Relaxed point defects in Ca6Au2Si9 (Fmmm)

Each is one defect in a periodic cell, named by the atoms that it adds and removes. Nearby atoms may have rearranged, and its site needn't be the most stable one. Unless it was free, the lattice is the bulk crystal's, which may come from another functional.

One Ca vacancy (Au12Ca35Si54), relaxed in r2SCAN:
101
Lattice="-12.3446 7.1279 0 -12.3446 -7.1279 0 0 -7.1279 12.7465" pbc="T T T"
Si -12.345 -4.784 0.016
Si -16.462 -2.343 0.004
Si -8.227 -2.343 0.004
Si -18.489 -1.163 0.003
Si -14.434 -1.162 0.006
Si -10.255 -1.162 0.006
Si -6.2 -1.163 0.003
Si -18.489 1.163 0.003
Si -14.434 1.162 0.006
Si -10.255 1.162 0.006
Si -6.2 1.163 0.003
Si -16.462 2.343 0.004
Si -8.227 2.343 0.004
Si -12.345 4.784 0.016
Ca -18.517 -3.564 1.97
Ca -14.4 -3.563 1.977
Ca -10.289 -3.563 1.977
Ca -6.172 -3.564 1.97
Ca -20.573 0 1.977
Ca -12.345 0 1.989
Ca -4.116 0 1.977
Ca -14.4 3.563 1.977
Ca -10.289 3.563 1.977
Ca -12.345 -7.128 2.067
Ca -16.464 0 2.057
Ca -8.226 0 2.057
Si -14.426 -5.97 4.201
Si -10.263 -5.97 4.201
Si -16.446 -4.811 4.182
Si -8.243 -4.811 4.182
Au -12.345 -4.733 4.169
Au -16.461 -2.392 4.206
Au -8.228 -2.392 4.206
Si -20.587 -2.316 4.182
Si -12.345 -2.32 4.2
Si -4.102 -2.316 4.182
Si -22.607 -1.158 4.201
Si -18.557 -1.168 4.206
Si -14.368 -1.162 4.215
Si -10.321 -1.162 4.215
Si -6.132 -1.168 4.206
Si -2.082 -1.158 4.201
Si -18.557 1.168 4.206
Si -14.368 1.162 4.215
Si -10.321 1.162 4.215
Si -6.132 1.168 4.206
Si -12.345 2.32 4.2
Au -16.461 2.392 4.206
Au -8.228 2.392 4.206
Au -12.345 4.733 4.169
Ca -16.439 -7.128 6.382
Ca -8.25 -7.128 6.382
Ca -18.517 -3.564 6.371
Ca -14.384 -3.587 6.366
Ca -10.305 -3.587 6.366
Ca -6.172 -3.564 6.371
Ca -22.649 -3.541 6.366
Ca -2.04 -3.541 6.366
Ca -16.463 0 6.371
Ca -12.345 0 6.379
Ca -8.226 0 6.371
Au -12.345 -11.858 8.549
Au -16.447 -9.505 8.545
Au -8.242 -9.505 8.545
Si -12.345 -9.444 8.535
Si -18.554 -8.295 8.539
Si -6.136 -8.295 8.539
Si -22.595 -5.961 8.543
Si -18.554 -5.961 8.539
Si -6.136 -5.961 8.539
Si -2.095 -5.961 8.543
Si -20.575 -4.796 8.55
Au -16.447 -4.75 8.545
Si -12.345 -4.812 8.535
Au -8.242 -4.75 8.545
Si -4.114 -4.796 8.55
Au -12.345 -2.398 8.549
Si -16.459 -2.332 8.55
Si -8.231 -2.332 8.55
Si -14.439 -1.167 8.543
Si -10.25 -1.167 8.543
Si -14.347 -8.289 8.556
Si -10.342 -8.289 8.556
Si -14.347 -5.967 8.556
Si -10.342 -5.967 8.556
Ca -16.46 -7.128 10.697
Ca -8.229 -7.128 10.697
Ca -12.345 0 10.694
Ca -14.408 -10.696 10.783
Ca -10.281 -10.696 10.783
Ca -20.575 -7.128 10.765
Ca -12.345 -7.128 10.784
Ca -4.114 -7.128 10.765
Ca -18.517 -3.564 10.774
Ca -14.408 -3.56 10.783
Ca -10.281 -3.56 10.783
Ca -6.172 -3.564 10.774
Si -22.662 -8.29 12.743
Si -2.027 -8.29 12.743
Si -22.662 -5.966 12.743
Si -2.027 -5.966 12.743
